Relaxed surfaces of V2GaC (P63/mmc)

Miller indices refer to the conventional cell with roughly a = 2.9 Å, c = 12.8 Å. A slab's termination, or an adsorbate's site, needn't be the most stable one. Unless it was free, the lattice is the bulk crystal's, which may come from another functional.

A (0001) slab (2 C, 2 Ga and 4 V atoms), relaxed in RPBE with the first 3 atoms held:
8
Lattice="2.9542 0 0 -1.4771 2.5584 0 0 0 25.3857" pbc="T T F"
C 0 0 10.522
V 1.477 0.853 11.622
Ga 0 1.706 13.764
Ga 1.477 0.853 7.237
V 0 1.706 9.423
V 1.477 0.853 15.915
C 0 0 17.042
V 0 1.706 18.07

A (0001) slab with CO added as an adsorbate (7 C, 6 Ga, 1 O and 12 V atoms), relaxed in RPBE with the first 15 atoms held:
26
Lattice="0 5.1168 0 -4.4313 2.5584 0 0 0 25.3857" pbc="T T F"
Ga -1.477 0.853 5.987
Ga -2.954 3.411 5.987
Ga 0 3.411 5.987
V -2.954 1.706 8.173
V 0 1.706 8.173
V -1.477 4.264 8.173
C 0 0 9.272
C -1.477 2.558 9.272
C -2.954 5.117 9.272
V -1.477 0.853 10.372
V -2.954 3.411 10.372
V 0 3.411 10.372
Ga -2.954 1.706 12.514
Ga 0 1.706 12.514
Ga -1.477 4.264 12.514
V -1.477 5.967 14.618
V -2.948 3.414 14.67
V -0.007 3.414 14.67
C -4.43 2.567 15.763
C -1.477 2.568 15.791
C -2.956 5.126 15.762
V -2.897 1.68 16.851
V -0.058 1.681 16.85
V -1.477 4.391 16.892
C -1.479 5.771 18.213
O -1.48 1.816 18.72

A (0001) slab with CO added as an adsorbate (7 C, 6 Ga, 1 O and 12 V atoms), relaxed in RPBE with the first 15 atoms held:
26
Lattice="0 5.1168 0 -4.4313 2.5584 0 0 0 25.3857" pbc="T T F"
Ga -1.477 0.853 5.987
Ga -2.954 3.411 5.987
Ga 0 3.411 5.987
V -2.954 1.706 8.173
V 0 1.706 8.173
V -1.477 4.264 8.173
C 0 0 9.272
C -1.477 2.558 9.272
C -2.954 5.117 9.272
V -1.477 0.853 10.372
V -2.954 3.411 10.372
V 0 3.411 10.372
Ga -2.954 1.706 12.514
Ga 0 1.706 12.514
Ga -1.477 4.264 12.514
V -2.925 3.428 14.662
V -0.01 3.381 14.665
V -1.509 5.977 14.665
C 0 0 15.644
C -1.468 2.547 15.829
C -2.96 5.131 15.83
V 0 1.615 16.827
V -3.032 1.751 16.827
V -1.402 4.307 16.852
C -0.272 4.96 18.246
O -3.662 3.001 18.652

A (0001) slab with CO added as an adsorbate (7 C, 6 Ga, 1 O and 12 V atoms), relaxed in RPBE with the first 15 atoms held:
26
Lattice="0 5.1168 0 -4.4313 2.5584 0 0 0 25.3857" pbc="T T F"
Ga -1.477 0.853 5.987
Ga -2.954 3.411 5.987
Ga 0 3.411 5.987
V -2.954 1.706 8.173
V 0 1.706 8.173
V -1.477 4.264 8.173
C 0 0 9.272
C -1.477 2.558 9.272
C -2.954 5.117 9.272
V -1.477 0.853 10.372
V -2.954 3.411 10.372
V 0 3.411 10.372
Ga -2.954 1.706 12.514
Ga 0 1.706 12.514
Ga -1.477 4.264 12.514
V -1.473 0.855 14.661
V -2.958 3.413 14.661
V 0 3.407 14.661
C -1.481 2.561 15.783
C -2.95 5.119 15.783
C 0 5.112 15.783
V -2.954 1.706 16.823
V 0 1.706 16.842
V -1.477 4.264 16.823
C 0 1.706 18.82
O 0 1.706 19.988
